Relaxed crystal structures

Tm3Cu4Ge4 (Immm), relaxed in PBE:
{"group": "Immm", "cell": {"a": 4.159, "b": 6.626, "c": 13.816}, "sites": [["Tm", "2a", 0, 0, 0], ["Tm", "4j", 0.5, 0, 0.3705], ["Cu", "8l", 0, 0.3092, 0.3306], ["Ge", "4h", 0, 0.1925, 0.5], ["Ge", "4i", 0, 0, 0.2169]]}

Nb3Co4Si4 (Immm), relaxed in PBE:
{"group": "Immm", "cell": {"a": 3.72, "b": 6.344, "c": 12.249}, "sites": [["Nb", "2a", 0, 0, 0], ["Nb", "4j", 0.5, 0, 0.3768], ["Co", "8l", 0, 0.2981, 0.323], ["Si", "4h", 0, 0.198, 0.5], ["Si", "4i", 0, 0, 0.214]]}

Ta3Ni4Si4 (Immm), relaxed in PBE:
{"group": "Immm", "cell": {"a": 3.746, "b": 6.333, "c": 12.339}, "sites": [["Ta", "2a", 0, 0, 0], ["Ta", "4j", 0.5, 0, 0.3801], ["Ni", "8l", 0, 0.3017, 0.3258], ["Si", "4h", 0, 0.1958, 0.5], ["Si", "4i", 0, 0, 0.2159]]}

Hf3Co4Si4 (Immm), relaxed in PBE:
{"group": "Immm", "cell": {"a": 3.764, "b": 6.465, "c": 12.603}, "sites": [["Hf", "2a", 0, 0, 0], ["Hf", "4j", 0.5, 0, 0.3729], ["Co", "8l", 0, 0.3009, 0.3246], ["Si", "4h", 0, 0.1945, 0.5], ["Si", "4i", 0, 0, 0.2167]]}

Ti3Co4Si4 (Immm), relaxed in PBE:
{"group": "Immm", "cell": {"a": 3.645, "b": 6.381, "c": 12.161}, "sites": [["Ti", "2a", 0, 0, 0], ["Ti", "4j", 0.5, 0, 0.376], ["Co", "8l", 0, 0.3004, 0.3244], ["Si", "4h", 0, 0.1935, 0.5], ["Si", "4i", 0, 0, 0.2181]]}

Ta3Ni4Be2Si2 (Immm), relaxed in PBE:
{"group": "Immm", "cell": {"a": 3.636, "b": 6.244, "c": 12.105}, "sites": [["Ta", "2a", 0, 0, 0], ["Ta", "4j", 0.5, 0, 0.3704], ["Ni", "8l", 0, 0.301, 0.3208], ["Si", "4h", 0, 0.1954, 0.5], ["Be", "4i", 0, 0, 0.214]]}

Ta3Ni4Be2Si2 (Immm), relaxed in PBE:
{"group": "Immm", "cell": {"a": 3.669, "b": 6.154, "c": 12.204}, "sites": [["Ta", "2a", 0, 0, 0], ["Ta", "4j", 0.5, 0, 0.3843], ["Ni", "8l", 0, 0.2986, 0.3295], ["Be", "4h", 0, 0.1863, 0.5], ["Si", "4i", 0, 0, 0.2165]]}

Hf3Fe4Si4 (Immm), relaxed in PBE:
{"group": "Immm", "cell": {"a": 3.809, "b": 6.473, "c": 12.646}, "sites": [["Hf", "2a", 0, 0, 0], ["Hf", "4j", 0.5, 0, 0.3733], ["Fe", "8l", 0, 0.3086, 0.3255], ["Si", "4h", 0, 0.1935, 0.5], ["Si", "4i", 0, 0, 0.219]]}

Hf3Fe4Si4 (Immm), no spin, relaxed in PBE:
{"group": "Immm", "cell": {"a": 3.783, "b": 6.465, "c": 12.628}, "sites": [["Hf", "2a", 0, 0, 0], ["Hf", "4j", 0.5, 0, 0.3729], ["Fe", "8l", 0, 0.306, 0.3253], ["Si", "4h", 0, 0.1937, 0.5], ["Si", "4i", 0, 0, 0.2181]]}

Zr3Ru4Si4 (Immm), relaxed in PBE:
{"group": "Immm", "cell": {"a": 3.875, "b": 6.85, "c": 13.131}, "sites": [["Zr", "2a", 0, 0, 0], ["Zr", "4j", 0.5, 0, 0.3765], ["Ru", "8l", 0, 0.3009, 0.3275], ["Si", "4h", 0, 0.1906, 0.5], ["Si", "4i", 0, 0, 0.2183]]}
